Relaxed point defects in Y3IrIn5 (P-62m)

Each is one defect in a periodic cell, named by the atoms that it adds and removes. Nearby atoms may have rearranged, and its site needn't be the most stable one. Unless it was free, the lattice is the bulk crystal's, which may come from another functional.

One In vacancy (In29Ir6Y18), relaxed in r2SCAN:
53
Lattice="3.7284 -6.4578 8.9815 -7.4568 0 8.9815 0 0 -26.9445" pbc="T T T"
In -0.876 -1.538 -20.212
Y -2.891 -0.005 -17.961
Y 1.444 -2.537 -17.919
In -0.015 -4.339 -15.719
In -3.728 -2.153 -15.704
In -0.888 -1.542 -15.718
Y 0.823 -6.455 -13.478
Y -2.286 -3.942 -13.461
Y -5.999 -2.508 -13.461
Y 1.444 -2.533 -13.52
Y -2.901 -0.009 -13.461
In 0.004 -4.306 -11.228
In -0.885 -1.543 -11.232
In -3.728 -2.153 -11.132
Ir -3.725 -6.433 -8.984
Ir -7.436 -0.015 -8.984
Ir -0.023 -0.01 -8.984
Y -2.254 -3.938 -8.937
In -1.949 -6.456 -6.737
In -4.572 -4.831 -6.738
In 0.036 -4.301 -6.737
In -0.987 -1.544 -6.738
In -5.626 -0.083 -6.738
Ir -3.72 -6.44 -4.491
Y -2.257 -3.94 -4.539
Y 1.45 -2.517 -4.496
Ir -7.445 -0.016 -4.491
Ir -0.02 -0.002 -4.491
In -1.95 -6.452 -2.25
In -3.728 -2.153 -2.34
In -4.608 -4.928 -2.241
In 2.835 -4.93 -2.249
In -0.001 -4.301 -2.247
In -0.885 -1.526 -2.241
In -5.693 -0.003 -2.241
Y 0.809 -6.44 0.044
Y -2.274 -3.936 -0.01
Y -6 -2.52 -0.01
Y -2.911 -0.002 -0.01
In -4.564 -4.94 2.245
In 2.837 -4.918 2.245
In -0.021 -4.276 2.244
In -3.728 -2.153 2.227
In -0.896 -1.482 2.245
In -5.725 -0.035 2.245
Y 0.812 -6.442 4.443
Y -2.273 -3.943 4.485
In 2.834 -4.92 6.731
In -0.003 -4.308 6.735
In -3.728 -2.153 6.733
Y -2.287 -3.952 8.983
Y -6.007 -2.501 8.983
In -1.959 -6.448 15.714
